Relaxed point defects in SrAl2S4 (Fddd)

Each is one defect in a periodic cell, named by the atoms that it adds and removes. Nearby atoms may have rearranged, and its site needn't be the most stable one. Unless it was free, the lattice is the bulk crystal's, which may come from another functional.

Cl in place of one S atom (Al16ClS31Sr8, charge -1), relaxed in r2SCAN:
56
Lattice="-6.0877 10.275 0 -6.0877 -10.275 0 -6.0877 0 10.5216" pbc="T T T"
S -8.914 -1.556 0.019
S -8.979 1.968 0.002
S -5.963 7.056 0.038
S -6.153 -7.108 0.149
Al -11.116 -1.164 0.064
S -9.104 -5.147 1.669
S -12.196 -0.015 1.686
S -6.05 0.011 1.664
S -9.1 5.127 1.68
Sr -4.506 2.587 2.522
Sr -10.584 2.464 2.645
Sr -7.652 7.733 2.601
Sr -7.575 -2.565 2.652
S -6.096 -5.191 3.534
S -6.043 5.147 3.477
S -8.961 -0.019 3.574
S -3.236 0.047 3.585
S -8.736 3.026 4.919
S -9.353 -6.698 5.246
Al -7.128 -6.272 5.24
Al -10.677 -4.853 5.178
S -9.237 -3.185 5.176
S -12.374 -1.481 5.178
Al -10.126 -1.091 5.16
Al -13.852 0.282 5.215
S -12.332 1.939 5.221
Al -7.526 4.867 5.184
Al -11.163 6.184 5.227
S -8.968 6.613 5.209
S -5.98 -2.031 5.259
Al -4.885 -0.042 5.269
Al -7.658 0.999 5.422
S -12.139 -4.999 6.87
S -9.116 -0.132 6.903
S -15.356 0.077 6.895
S -12.142 5.072 6.936
Cl -7.381 2.376 7.674
Sr -10.355 2.536 7.722
Sr -13.717 -2.514 7.825
Sr -7.584 -2.591 7.853
Sr -10.658 -7.654 7.985
S -9.097 -5.143 8.802
S -5.947 -0.124 8.846
S -12.167 0.01 8.791
S -9.09 5.19 8.816
Al -7.047 1.089 10.412
S -11.961 3.579 10.438
Al -13.688 -5.406 10.505
Al -10.12 -4.057 10.506
S -12.307 -3.61 10.497
S -9.231 -1.977 10.491
Al -10.669 -0.262 10.474
Al -13.634 0.255 10.502
S -9.258 1.504 10.496
Al -14.15 4.041 10.508
Al -10.59 5.379 10.498

Cl in place of one S atom (Al16ClS31Sr8, charge -3), loosely relaxed in r2SCAN:
56
Lattice="-6.0877 10.275 0 -6.0877 -10.275 0 -6.0877 0 10.5216" pbc="T T T"
Al -7.602 0.276 0.033
Al -1.043 1.122 0.028
S -5.976 7.127 0.037
S -8.982 -1.517 0.063
Al -11.168 -1.069 0.06
S -3.233 1.581 0.063
S -5.956 3.64 0.066
Al -8.157 4.086 0.055
Al -4.538 5.403 0.056
S -9.086 -5.142 1.689
S -6.099 -0.067 1.7
S -12.178 0.061 1.743
S -9.2 5.277 1.674
Sr -10.556 2.61 2.676
Sr -7.704 7.837 2.678
Sr -7.623 -2.575 2.842
Sr -4.954 2.489 2.909
Cl -5.698 5.717 3.352
S -7.795 3.065 3.549
S -6.1 -5.189 3.566
S -3.038 0.092 3.599
S -9.138 0.014 3.734
S -9.096 7.338 5.24
S -9.401 -6.594 5.255
Al -7.168 -6.18 5.274
Al -10.842 -4.823 5.336
S -6.048 -2.255 5.343
S -12.311 -1.444 5.285
Al -4.354 -0.786 5.334
Al -13.736 0.315 5.296
Al -8.045 1.383 5.349
S -12.307 2.03 5.258
Al -10.756 5.804 5.33
Al -10.116 -1.046 5.419
S -9.349 -3.187 5.475
S -5.78 1.119 5.46
Al -8.541 3.972 5.537
S -12.535 -5.335 6.677
S -15.136 0.035 7.037
S -12.245 5.061 7.026
S -9.149 -0.043 7.125
Sr -10.772 -7.736 7.802
Sr -13.693 -2.59 7.778
Sr -10.565 2.566 7.808
Sr -7.571 -2.564 7.867
S -9.183 -5.134 8.819
S -9.175 5.176 8.841
S -6.094 -0.004 8.881
S -12.21 0.054 8.855
S -12.3 -7.083 10.488
Al -13.735 -5.368 10.503
Al -10.177 -3.97 10.472
S -12.37 -3.562 10.465
S -9.257 -1.908 10.496
Al -10.699 -0.208 10.509
S -15.128 1.995 10.509

Cl in place of one S atom (Al16ClS31Sr8, charge -2, atomic moments summing to 0.4 μB), relaxed in r2SCAN:
56
Lattice="-6.0877 10.275 0 -6.0877 -10.275 0 -6.0877 0 10.5216" pbc="T T T"
S -8.919 -1.565 0.021
Al -4.509 5.369 0.001
S -5.963 7.056 0.039
Al -11.118 -1.161 0.056
S -6.149 -7.102 0.153
S -12.212 -0.003 1.65
S -9.103 -5.158 1.687
S -6.06 0 1.676
S -9.097 5.122 1.669
Sr -4.487 2.519 2.626
Sr -7.65 7.744 2.605
Sr -7.574 -2.545 2.688
Sr -10.597 2.458 2.654
S -6.068 -5.155 3.538
S -9.104 -0.074 3.534
S -3.116 -0.01 3.535
S -6.039 5.113 3.486
S -8.792 3.012 4.955
Al -7.081 -6.244 5.246
Al -10.669 -4.885 5.186
S -9.237 -3.205 5.187
S -5.925 -1.935 5.243
S -12.396 -1.522 5.178
Al -10.18 -1.131 5.169
Al -4.879 0.182 5.224
Al -13.826 0.273 5.21
S -12.305 1.948 5.228
Al -7.535 4.822 5.185
Al -11.155 6.263 5.224
S -8.947 6.597 5.208
S -9.29 -6.683 5.256
Al -7.743 0.902 5.405
S -12.141 -5.039 6.872
S -9.26 -0.168 6.94
S -15.28 0.048 6.904
S -12.113 5.121 6.937
Sr -10.369 2.536 7.726
Sr -7.584 -2.554 7.805
Sr -13.723 -2.506 7.811
Cl -7.439 2.366 7.751
Sr -10.671 -7.71 7.889
S -9.101 -5.15 8.789
S -5.942 -0.132 8.824
S -12.178 0.008 8.809
S -9.1 5.198 8.838
Al -7.057 1.106 10.368
Al -13.689 -5.405 10.517
Al -10.119 -4.062 10.495
S -12.306 -3.608 10.503
S -9.234 -1.98 10.481
Al -10.674 -0.263 10.483
Al -13.646 0.25 10.51
S -9.272 1.505 10.517
S -15.08 1.962 10.515
S -11.967 3.57 10.459
Al -14.157 4.031 10.495

Cl in place of one S atom (Al64ClS127Sr32, charge +1), relaxed in r2SCAN:
224
Lattice="-12.1753 10.275 -10.5216 12.1753 10.275 -10.5216 -12.1753 -10.275 -10.5216" pbc="T T T"
S -9.123 10.28 -28.012
Al -10.693 5.401 -26.299
S -15.053 6.665 -26.324
S -9.251 7.11 -26.293
S -12.345 8.745 -26.325
Al -10.154 9.187 -26.312
Al -8.117 11.37 -26.304
S -12.185 5.13 -24.611
S -6.067 5.137 -24.607
S -9.142 10.276 -24.604
Sr -10.652 2.569 -23.652
Sr -13.697 7.705 -23.684
Sr -7.615 7.707 -23.68
Sr -4.569 12.856 -23.643
S -15.21 5.134 -22.751
S -9.135 5.134 -22.758
S -3.02 5.13 -22.76
S -6.07 10.274 -22.757
S -3.054 15.413 -22.747
Al -13.196 1.1 -21.059
S -15.389 1.535 -21.063
S -3.215 1.529 -21.063
S -18.096 3.613 -21.074
S -5.915 3.606 -21.069
Al -8.109 4.045 -21.055
Al -16.701 5.403 -21.062
Al -4.525 5.397 -21.069
Al -10.152 6.22 -21.051
S -5.961 7.106 -21.077
S -9.247 8.296 -21.07
Al -10.694 9.993 -21.078
Al -7.1 11.356 -21.055
S -9.295 11.786 -21.087
Al -19.744 0.26 -21.036
Al -7.571 0.261 -21.04
Al -1.026 1.083 -21.046
S -21.183 1.971 -21.022
S -9.01 1.968 -21.032
S -12.294 3.173 -21.039
S -0.121 3.162 -21.039
Al -13.736 4.881 -21.045
Al -1.556 4.874 -21.04
S -12.342 6.671 -21.036
S -0.17 6.668 -21.043
S -2.873 8.75 -21.018
Al -5.066 9.185 -21.046
Al -1.482 10.547 -21.024
S -2.926 12.249 -21.029
S -6.217 13.44 -21.019
Al -2.022 14.326 -21.045
Al -4.067 16.5 -21.039
S -18.249 -0.006 -19.351
S -15.23 5.147 -19.356
S -3.054 5.145 -19.363
S -12.155 10.255 -19.36
S -12.186 0.017 -19.342
S -6.08 -0.003 -19.349
S -0.008 0.001 -19.341
S -9.121 5.134 -19.348
S -6.097 10.27 -19.344
S 0.015 10.267 -19.344
S -3.037 15.412 -19.338
Sr -13.786 -2.451 -18.502
Sr -7.597 7.688 -18.453
Sr -19.797 -2.565 -18.39
Sr -7.584 -2.557 -18.406
Sr -16.753 2.587 -18.423
Sr -10.65 2.581 -18.419
Sr -4.564 2.569 -18.414
Sr 1.519 2.57 -18.411
Sr -13.699 7.698 -18.391
Sr -1.517 7.705 -18.38
Sr -4.554 12.839 -18.418
Sr 1.523 12.845 -18.411
Sr -1.522 17.98 -18.443
S -15.24 0.019 -17.479
S -9.127 -0.004 -17.491
S -3.057 -0.008 -17.485
S -12.183 5.137 -17.489
S -6.075 5.141 -17.482
S -0.007 5.138 -17.487
S -9.131 10.244 -17.481
S -3.033 10.271 -17.488
S 3.036 10.269 -17.482
S 0.011 15.419 -17.484
Al -17.256 -4.044 -15.793
Al -5.067 -4.047 -15.79
S -15.043 -3.586 -15.812
S -9.258 -3.148 -15.788
S -18.134 -1.965 -15.775
S -5.972 -1.973 -15.772
S -12.359 -1.546 -15.818
Al -10.176 -1.058 -15.79
Al -4.528 -0.262 -15.779
Al -16.713 -0.242 -15.771
Al -13.737 0.269 -15.794
Al -1.562 0.261 -15.797
Al -8.111 1.091 -15.783
S -18.101 1.543 -15.768
S -5.921 1.528 -15.771
S -12.291 1.967 -15.801
S -0.122 1.97 -15.801
S -9.012 3.166 -15.801
S 3.161 3.173 -15.799
S -15.388 3.607 -15.772
S -3.212 3.606 -15.77
Al -13.196 4.048 -15.783
Al -1.021 4.048 -15.781
Al -7.57 4.875 -15.793
Al 4.605 4.879 -15.794
Al -16.779 5.401 -15.776
Al -4.603 5.397 -15.776
Al -11.154 6.229 -15.788
Al 1.023 6.227 -15.785
S -8.962 6.669 -15.801
S 3.213 6.67 -15.799
S -15.337 7.109 -15.771
S -3.159 7.103 -15.766
S -12.058 8.31 -15.77
S 0.123 8.305 -15.765
S -6.249 8.733 -15.798
S 5.923 8.747 -15.801
Al -4.057 9.18 -15.785
Al -10.612 10.007 -15.779
Al 1.564 10.014 -15.775
Al -7.637 10.517 -15.79
Al 4.53 10.538 -15.795
Al -2.02 11.364 -15.782
S 0.171 11.805 -15.768
S -6.215 12.24 -15.807
S 5.974 12.247 -15.806
S -2.923 13.441 -15.803
S 2.879 13.885 -15.771
Al -7.092 14.319 -15.788
Al 5.069 14.322 -15.786
Al -1.481 15.149 -15.796
Al -10.58 -4.881 -15.596
S -12.186 -5.146 -14.061
S -6.09 -5.137 -14.084
S -15.21 0.015 -14.09
S -9.148 -0.003 -14.082
S -3.036 0.005 -14.091
S -12.167 5.139 -14.082
S -6.096 5.128 -14.087
S 0.009 5.137 -14.076
S 6.077 5.133 -14.088
S -9.119 10.273 -14.091
S -3.049 10.273 -14.079
S 3.059 10.285 -14.088
Sr -10.651 2.578 -13.18
Sr 1.517 2.569 -13.189
Sr -13.7 7.696 -13.151
Sr -1.515 7.706 -13.16
Sr 4.566 7.707 -13.159
Sr -4.556 12.845 -13.187
Sr 7.587 12.825 -13.172
Sr -10.632 -7.771 -13.081
Sr -7.589 -2.553 -13.141
Sr -13.717 -2.509 -13.109
Sr -4.564 2.568 -13.131
Sr -7.603 7.695 -13.149
S -9.154 -5.14 -12.244
S -12.189 0.018 -12.216
S -6.078 0.003 -12.231
S -0.017 0.011 -12.231
S -9.118 5.131 -12.218
S -3.044 5.135 -12.217
S 3.048 5.132 -12.208
S -12.171 10.266 -12.227
S -6.105 10.289 -12.228
S 0.012 10.267 -12.226
S 6.078 10.275 -12.222
S -3.175 8.312 -10.563
Al -8.11 -6.225 -10.535
Al -10.153 -4.042 -10.528
S -5.967 -3.165 -10.542
S -9.252 -1.968 -10.549
S -2.874 -1.53 -10.51
Al -5.065 -1.088 -10.524
Al -10.69 -0.256 -10.531
Al -1.484 0.259 -10.519
Al -7.108 1.09 -10.528
S -9.298 1.533 -10.541
S -2.919 1.973 -10.502
S -6.205 3.168 -10.512
S -12.006 3.605 -10.538
S 0.173 3.61 -10.483
Al -2.02 4.046 -10.519
Al -7.648 4.875 -10.512
Al 4.52 4.873 -10.503
Al -10.613 5.396 -10.529
Al 1.56 5.404 -10.526
Al -4.059 6.226 -10.516
S -6.249 6.664 -10.498
S 5.912 6.662 -10.504
S -12.055 7.104 -10.537
S 0.116 7.111 -10.489
S 9.007 8.302 -10.539
S -8.961 8.745 -10.512
S 3.212 8.742 -10.507
Al -11.155 9.179 -10.517
Al 1.024 9.191 -10.514
Al -4.612 10.026 -10.543
Al 7.57 10.011 -10.53
S -9.124 -5.134 -8.833
S -6.095 0 -8.821
S -9.139 5.143 -8.824
S 3.016 5.137 -8.805
S -3.003 5.155 -8.802
Sr 1.615 2.466 -7.953
Sr -7.611 -2.567 -7.922
Sr -4.586 2.563 -7.917
S -6.078 -5.125 -6.961
S -3.032 0.005 -6.971
S -6.089 5.139 -6.972
S 6.076 5.136 -6.972
Cl 0.012 5.145 -6.84
Al -4.062 -1.09 -5.269
Al -1.997 1.058 -5.265
S 0.185 1.547 -5.271
S -2.917 3.147 -5.302
S 2.87 3.586 -5.261
Al -1.597 4.88 -5.095
S -3.042 0.003 -3.562

Cl in place of one S atom (Al64ClS127Sr32, atomic moments summing to 0.4 μB), relaxed in r2SCAN:
224
Lattice="-12.1753 10.275 -10.5216 12.1753 10.275 -10.5216 -12.1753 -10.275 -10.5216" pbc="T T T"
S -9.127 10.282 -28.008
Al -10.701 5.407 -26.293
S -15.047 6.673 -26.312
S -9.26 7.115 -26.288
S -12.346 8.751 -26.316
Al -10.155 9.193 -26.306
Al -8.114 11.37 -26.301
S -12.191 5.135 -24.602
S -6.09 5.147 -24.604
S -9.142 10.281 -24.599
Sr -13.697 7.713 -23.671
Sr -7.61 7.702 -23.68
Sr -4.554 12.84 -23.651
Sr -4.647 2.534 -23.636
Sr -10.658 2.571 -23.642
S -6.079 10.265 -22.758
S -15.214 5.141 -22.738
S -9.146 5.136 -22.74
S -3.049 5.121 -22.738
S -3.043 15.412 -22.748
S -15.394 1.536 -21.057
S -18.104 3.616 -21.063
S -0.179 6.667 -21.057
S -5.971 7.109 -21.058
S -9.256 8.306 -21.061
Al -10.69 10.018 -21.05
Al -7.103 11.361 -21.06
S -9.296 11.809 -21.058
S -6.177 13.427 -21.068
Al -19.751 0.272 -21.038
Al -7.578 0.26 -21.011
Al -13.2 1.098 -21.044
Al -1.031 1.09 -21.046
S -3.224 1.526 -21.038
S -21.196 1.976 -21.042
S -9.015 1.972 -21.017
S -12.302 3.175 -21.023
S -0.134 3.17 -21.041
S -5.931 3.617 -21.025
Al -8.121 4.053 -21.033
Al -13.741 4.885 -21.032
Al -1.575 4.879 -21.039
Al -16.704 5.403 -21.047
Al -4.53 5.404 -21.046
Al -10.159 6.231 -21.037
S -12.35 6.677 -21.025
S -2.877 8.739 -21.041
Al -5.067 9.183 -21.047
Al -1.483 10.527 -21.045
S -2.914 12.243 -21.03
Al -2.018 14.322 -21.044
Al -4.053 16.505 -21.045
S -18.258 0.003 -19.348
S -12.185 0.011 -19.337
S -6.081 -0.013 -19.327
S -0.009 0.007 -19.34
S -15.234 5.147 -19.342
S -9.133 5.145 -19.331
S -3.056 5.15 -19.341
S -12.159 10.274 -19.34
S -6.097 10.278 -19.346
S 0.004 10.269 -19.35
S -3.032 15.412 -19.34
Sr -19.789 -2.566 -18.381
Sr -7.611 -2.575 -18.378
Sr -13.755 -2.491 -18.446
Sr -16.753 2.581 -18.414
Sr -10.655 2.578 -18.403
Sr -4.566 2.573 -18.402
Sr 1.518 2.573 -18.419
Sr -13.705 7.712 -18.37
Sr -7.613 7.712 -18.444
Sr -1.525 7.708 -18.391
Sr -4.562 12.844 -18.421
Sr 1.518 12.846 -18.406
Sr -1.521 17.986 -18.437
S -15.228 0.022 -17.471
S -9.12 0.012 -17.467
S -3.049 0.003 -17.475
S -12.186 5.148 -17.483
S -0.012 5.139 -17.487
S -6.078 5.153 -17.474
S -9.166 10.288 -17.48
S -3.043 10.276 -17.486
S 3.007 10.255 -17.479
S 0.005 15.423 -17.478
Al -17.242 -4.051 -15.798
Al -5.064 -4.036 -15.777
S -15.045 -3.669 -15.847
S -18.141 -1.968 -15.775
S -5.951 -1.955 -15.755
S -12.331 -1.502 -15.786
Al -16.708 -0.256 -15.771
Al -4.518 -0.246 -15.767
Al -13.733 0.281 -15.777
Al -1.559 0.27 -15.786
Al -8.103 1.117 -15.77
S -18.097 1.537 -15.767
S -5.911 1.547 -15.756
S -12.296 1.989 -15.789
S -0.118 1.976 -15.797
S -9.011 3.189 -15.799
S 3.158 3.169 -15.799
S -15.39 3.604 -15.769
S -3.215 3.613 -15.761
Al -13.202 4.064 -15.776
Al -1.023 4.051 -15.779
Al -7.571 4.894 -15.785
Al 4.596 4.878 -15.785
Al -16.788 5.39 -15.772
Al -4.607 5.404 -15.768
Al -11.157 6.239 -15.782
Al 1.014 6.227 -15.783
S -8.966 6.685 -15.794
S 3.204 6.669 -15.798
S -15.348 7.092 -15.768
S -3.174 7.117 -15.765
S -12.063 8.313 -15.762
S 0.105 8.3 -15.764
S 5.896 8.739 -15.793
S -6.274 8.762 -15.796
Al -4.076 9.192 -15.783
Al -10.648 10.041 -15.775
Al 1.542 10.008 -15.769
Al 4.495 10.528 -15.79
Al -7.67 10.551 -15.793
Al -2.03 11.366 -15.779
S 0.16 11.806 -15.762
S 5.916 12.236 -15.784
S -6.229 12.259 -15.807
S -2.926 13.445 -15.8
S 2.857 13.889 -15.761
Al -7.109 14.34 -15.799
Al 5.05 14.325 -15.774
Al -1.485 15.155 -15.788
Al -10.59 -4.753 -15.718
Al -10.143 -1.038 -15.741
S -9.158 -3.078 -15.637
S -12.222 -5.149 -14.256
S -6.091 -5.135 -14.082
S -15.212 0 -14.083
S -3.027 0.018 -14.077
S -12.166 5.148 -14.075
S -6.098 5.14 -14.078
S 0.004 5.137 -14.074
S 6.072 5.127 -14.083
S -9.145 10.306 -14.09
S -3.059 10.278 -14.076
S 3.031 10.271 -14.078
S -9.123 0.056 -14.048
Sr -13.712 -2.606 -13.202
Sr -10.657 2.583 -13.173
Sr 1.52 2.572 -13.178
Sr -1.521 7.707 -13.15
Sr 4.56 7.711 -13.156
Sr -4.57 12.851 -13.184
Sr -10.692 -7.683 -13.146
Sr -7.573 -2.535 -13.103
Sr -4.56 2.579 -13.108
Sr -13.7 7.702 -13.149
Sr -7.617 7.712 -13.146
S 3.063 5.134 -12.259
S -9.151 -5.128 -12.239
S -12.183 0.004 -12.226
S -6.066 0.016 -12.205
S -0.011 0.016 -12.213
S -9.118 5.135 -12.211
S -3.042 5.139 -12.207
S -6.104 10.288 -12.222
S 0.004 10.279 -12.22
S 6.061 10.262 -12.196
Al 4.574 4.864 -10.584
S 0.138 7.106 -10.552
Al -8.123 -6.224 -10.537
Al -10.163 -4.043 -10.529
S -5.958 -3.155 -10.514
S -9.26 -1.967 -10.527
S -2.871 -1.519 -10.494
Al -5.061 -1.075 -10.495
Al -10.696 -0.254 -10.532
Al -1.48 0.271 -10.504
Al -7.109 1.1 -10.506
S -9.301 1.536 -10.524
S -2.913 1.984 -10.483
S -6.206 3.174 -10.487
S -12.001 3.613 -10.532
S 0.187 3.63 -10.497
Al -2.01 4.059 -10.502
Al -7.648 4.881 -10.501
Al -10.613 5.407 -10.524
Al 1.605 5.411 -10.541
Al -4.059 6.225 -10.501
S -6.251 6.67 -10.497
S 5.935 6.673 -10.534
S -12.052 7.116 -10.534
S -3.171 8.311 -10.54
S 9.017 8.308 -10.522
S 3.21 8.744 -10.488
S -8.964 8.753 -10.506
Al -11.156 9.195 -10.521
Al 1.018 9.188 -10.514
Al -4.612 10.022 -10.533
Al 7.565 10.005 -10.513
S 3.126 5.098 -8.884
S -9.133 -5.135 -8.829
S -6.103 0.007 -8.799
S -9.145 5.15 -8.817
S -3.004 5.154 -8.79
Sr -7.621 -2.568 -7.913
Sr 1.518 2.574 -7.905
Sr -4.564 2.565 -7.846
Cl 0.577 5.794 -7.173
S -6.089 -5.13 -6.955
S -6.114 5.128 -6.967
S 6.096 5.153 -6.969
S -3.052 -0.013 -6.941
Al -1.599 4.68 -5.415
S 0.116 1.55 -5.255
S 2.853 3.663 -5.298
Al -4.084 -1.113 -5.248
Al -2.084 1.069 -5.202
S -3.117 3.065 -5.087
S -3.083 -0.067 -3.514
S -0.001 0.005 -1.706

Cl in place of one S atom (Al16ClS31Sr8, charge +1), relaxed in HSE06:
56
Lattice="-6.0877 10.275 0 -6.0877 -10.275 0 -6.0877 0 10.5216" pbc="T T T"
Al -7.653 -5.407 0
S -6.256 -3.619 0.007
S -8.958 -1.521 0.016
Al -11.149 -1.089 0.002
Al -7.569 0.274 0.004
S -9.009 1.979 0.016
S -5.913 3.615 0.007
S -5.971 7.11 0.008
S -9.159 -5.142 1.685
S -12.189 0.009 1.691
S -6.066 -0.016 1.677
S -9.093 5.152 1.695
Sr -7.693 7.808 2.526
Sr -7.596 -2.567 2.628
Sr -4.481 2.479 2.554
Sr -10.66 2.569 2.596
S -6.091 -5.141 3.542
S -9.12 0.002 3.547
S -3.052 -0.006 3.56
Cl -6.078 5.142 3.684
Al -7.091 -6.231 5.248
S -9.252 -3.149 5.249
S -12.351 -1.549 5.219
Al -10.171 -1.06 5.246
Al -13.728 0.256 5.248
S -5.912 1.549 5.247
S -12.292 1.965 5.229
S -9.009 3.148 5.222
Al -11.167 6.229 5.243
S -8.957 6.681 5.225
S -9.302 -6.682 5.253
S -5.965 -1.966 5.259
Al -4.533 -0.255 5.264
Al -8.091 1.059 5.256
Al -10.582 -4.876 5.448
Al -7.68 4.874 5.428
S -15.208 0.003 6.944
S -12.184 -5.148 6.985
S -9.14 -0.004 6.956
S -12.166 5.138 6.952
Sr -7.592 -2.563 7.891
Sr -13.711 -2.522 7.924
Sr -10.671 2.558 7.861
Sr -10.634 -7.765 7.951
S -9.146 -5.146 8.795
S -12.201 0.019 8.805
S -6.069 -0.018 8.803
S -9.116 5.132 8.805
S -12.298 -7.112 10.517
Al -10.152 -4.059 10.51
S -9.262 -1.976 10.462
Al -10.702 -0.271 10.477
Al -7.103 1.083 10.492
S -9.296 1.513 10.468
Al -14.192 4.053 10.502
Al -10.613 5.409 10.49

Cl in place of one S atom (Al16ClS31Sr8, atomic moments summing to 0.4 μB), relaxed in HSE06:
56
Lattice="-6.0877 10.275 0 -6.0877 -10.275 0 -6.0877 0 10.5216" pbc="T T T"
Al -4.055 -4.054 0
S -8.962 -1.533 0.012
Al -11.15 -1.081 0.01
Al -7.576 0.26 0.011
S -3.217 1.523 0.002
S -9.008 1.974 0.016
S -5.913 3.642 0.048
Al -8.111 4.051 0.011
S -9.055 -5.173 1.642
S -12.189 0.019 1.702
S -6.083 -0.009 1.698
S -9.105 5.147 1.717
Sr -4.572 2.572 2.617
Sr -7.676 7.787 2.594
Sr -7.623 -2.573 2.655
Sr -10.646 2.567 2.661
Cl -5.527 5.782 3.348
S -6.102 -5.131 3.542
S -9.139 -0.006 3.589
S -3.089 0.024 3.567
Al -7.689 4.678 5.098
S -9.334 -6.618 5.229
Al -7.126 -6.202 5.246
Al -11.15 6.229 5.243
S -8.957 6.609 5.188
Al -10.604 -4.764 5.32
S -5.97 -1.968 5.269
S -12.36 -1.503 5.252
Al -10.167 -1.065 5.307
Al -4.57 -0.24 5.268
Al -13.775 0.274 5.261
Al -8.171 1.091 5.319
S -5.974 1.551 5.264
S -12.36 1.983 5.251
S -9.172 -3.098 5.391
S -9.221 3.077 5.42
S -12.232 -5.152 6.786
S -15.249 0.014 6.956
S -9.161 -0.013 7.03
S -12.187 5.152 6.951
Sr -13.719 -2.6 7.83
Sr -10.677 -7.686 7.893
Sr -7.575 -2.551 7.927
Sr -10.731 2.552 7.923
S -9.13 -5.142 8.818
S -12.198 -0.01 8.83
S -6.069 0 8.817
S -9.123 5.128 8.789
S -12.265 -7.118 10.493
Al -13.7 -5.413 10.459
S -12.33 -3.608 10.482
S -9.251 -1.97 10.513
Al -10.701 -0.27 10.514
Al -7.108 1.094 10.506
Al -10.571 5.418 10.507
S -12.037 7.112 10.515

Cl in place of one S atom (Al16ClS31Sr8, charge -1), relaxed in HSE06:
56
Lattice="-6.0877 10.275 0 -6.0877 -10.275 0 -6.0877 0 10.5216" pbc="T T T"
Al -7.656 -5.386 0.006
S -8.996 -1.516 0.032
Al -4.627 -0.22 0.004
Al -7.602 0.269 0.005
Al -1.075 1.106 0.035
Al -8.147 4.1 0.012
Al -11.186 -1.068 0.067
S -3.259 1.576 0.083
S -5.952 3.664 0.055
Al -4.534 5.437 0.069
S -5.999 7.131 0.06
S -9.215 5.234 1.645
S -9.1 -5.147 1.712
S -12.239 0.025 1.746
S -6.12 -0.03 1.703
Sr -10.628 2.57 2.566
Sr -7.658 -2.562 2.707
Sr -7.715 7.706 2.674
Sr -4.948 2.592 2.798
Cl -5.668 5.624 3.452
S -6.125 -5.164 3.567
S -9.18 -0.031 3.598
S -3.067 -0.028 3.635
S -7.927 3.112 3.708
Al -8.139 1.347 5.176
S -9.353 -6.649 5.256
Al -7.15 -6.241 5.262
S -5.926 -2.04 5.306
S -12.347 -1.54 5.276
Al -10.151 -1.054 5.32
Al -13.71 0.263 5.286
S -12.275 1.987 5.254
Al -11.155 6.154 5.288
S -8.957 6.29 5.282
Al -10.688 -4.825 5.392
S -9.24 -3.136 5.442
Al -4.49 -0.336 5.369
S -5.871 1.398 5.478
Al -8.207 4.101 5.792
S -12.288 -5.291 6.85
S -9.132 0.129 6.924
S -15.142 -0.041 7.016
S -12.221 5.096 6.983
Sr -13.704 -2.658 7.829
Sr -10.688 -7.698 7.927
Sr -7.589 -2.509 7.914
Sr -10.582 2.589 7.905
S -9.147 -5.102 8.79
S -12.2 0.021 8.842
S -6.101 0.008 8.878
S -9.173 5.176 8.87
S -12.316 -7.102 10.513
Al -10.183 -3.98 10.454
S -12.378 -3.573 10.491
S -9.262 -1.913 10.484
S -15.108 2.003 10.493

Cl in place of one S atom (Al16ClS31Sr8, charge -2, atomic moments summing to 0.4 μB), relaxed in HSE06:
56
Lattice="-6.0877 10.275 0 -6.0877 -10.275 0 -6.0877 0 10.5216" pbc="T T T"
Al -4.092 -4.062 0.03
S -6.293 -3.639 0.024
S -3.191 -1.985 0.037
Al -4.63 -0.271 0.027
Al -7.602 0.229 0.019
S -3.25 1.527 0.004
S -9.035 1.952 0.041
Al -8.145 4.034 0.039
Al -4.548 5.38 0.001
S -5.954 3.595 0.063
Al -11.198 -1.182 0.158
S -9.137 -5.278 1.665
S -6.118 -0.029 1.716
S -12.286 0.061 1.722
S -9.142 5.129 1.741
Cl -10.753 -2.582 2.653
Sr -7.837 -2.637 2.696
Sr -10.642 2.539 2.711
Sr -7.523 7.668 2.681
Sr -4.7 2.633 2.772
S -6.134 -5.177 3.562
S -9.094 0.025 3.604
S -3.088 -0.003 3.592
Al -7.387 4.692 4.911
Al -10.807 -4.881 5.075
Al -10.156 -1.204 5.202
Al -11.111 6.177 5.232
S -8.922 6.551 5.166
S -9.311 -6.697 5.315
Al -7.142 -6.253 5.283
S -5.959 -2.026 5.258
Al -4.557 -0.298 5.288
Al -13.782 0.259 5.291
Al -8.193 1.107 5.347
S -5.974 1.479 5.334
S -12.322 1.944 5.28
S -12.385 -1.513 5.358
S -9.086 3.148 5.379
S -9.23 -3.23 5.494
S -12.232 -5.22 6.886
S -9.212 -0.064 6.981
S -15.254 -0.029 6.984
S -12.158 5.114 6.953
Sr -13.709 -2.696 7.817
Sr -10.706 -7.668 7.887
Sr -7.616 -2.55 7.882
Sr -10.679 2.524 7.872
S -9.164 5.091 8.82
S -9.149 -5.153 8.858
S -12.205 -0.022 8.854
S -6.063 -0.046 8.888
S -12.121 7.043 10.339
S -12.286 -7.122 10.505
Al -13.749 -5.451 10.489
S -15.074 -1.546 10.455
Al -7.14 1.093 10.5
